Relaxed crystal structures

MgPt2Ge (Cmcm), relaxed in r2SCAN:
{"group": "Cmcm", "cell": {"a": 3.403, "b": 10.618, "c": 7.127}, "sites": [["Mg", "4c", 0, 0.0286, 0.25], ["Pt", "8f", 0, 0.3707, 0.0447], ["Ge", "4c", 0, 0.7557, 0.25]]}

MgPt2Ge (P63/mmc), relaxed in r2SCAN:
{"group": "P6_3/mmc", "cell": {"a": 4.184, "c": 8.773}, "sites": [["Mg", "2c", "1/3", "2/3", 0.25], ["Ge", "2a", 0, 0, 0], ["Pt", "4f", "1/3", "2/3", 0.5918]]}

Pt5InGe (P4/mmm), relaxed in r2SCAN:
{"group": "P4/mmm", "cell": {"a": 3.992, "c": 7.179}, "sites": [["Pt", "1a", 0, 0, 0], ["Pt", "4i", 0, 0.5, 0.2864], ["In", "1c", 0.5, 0.5, 0], ["Ge", "1b", 0, 0, 0.5]]}

Ac2Pt4Ge (P21/m), relaxed in r2SCAN:
{"group": "P2_1/m", "cell": {"a": 5.982, "b": 6.156, "c": 8.817, "beta": 105.6}, "sites": [["Ac", "2e", 0.1484, 0.25, 0.4016], ["Ac", "2e", 0.7254, 0.25, 0.9653], ["Pt", "2e", 0.2649, 0.25, 0.0671], ["Pt", "2e", 0.73, 0.25, 0.602], ["Pt", "4f", 0.3826, 0.5333, 0.702], ["Ge", "2e", 0.1328, 0.25, 0.773]]}

YPt2Ge (Pnma), relaxed in r2SCAN:
{"group": "Pnma", "cell": {"a": 7.362, "b": 7.041, "c": 5.628}, "sites": [["Y", "4c", 0.0268, 0.25, 0.1436], ["Pt", "8d", 0.1871, 0.0509, 0.5819], ["Ge", "4c", 0.3812, 0.25, 0.8588]]}

ScPt7Ge2 (I4/mmm), relaxed in r2SCAN:
{"group": "I4/mmm", "cell": {"a": 4.015, "c": 20.179}, "sites": [["Sc", "2a", 0, 0, 0], ["Pt", "2b", 0, 0, 0.5], ["Pt", "4d", 0, 0.5, 0.25], ["Pt", "8g", 0, 0.5, 0.0991], ["Ge", "4e", 0, 0, 0.3264]]}
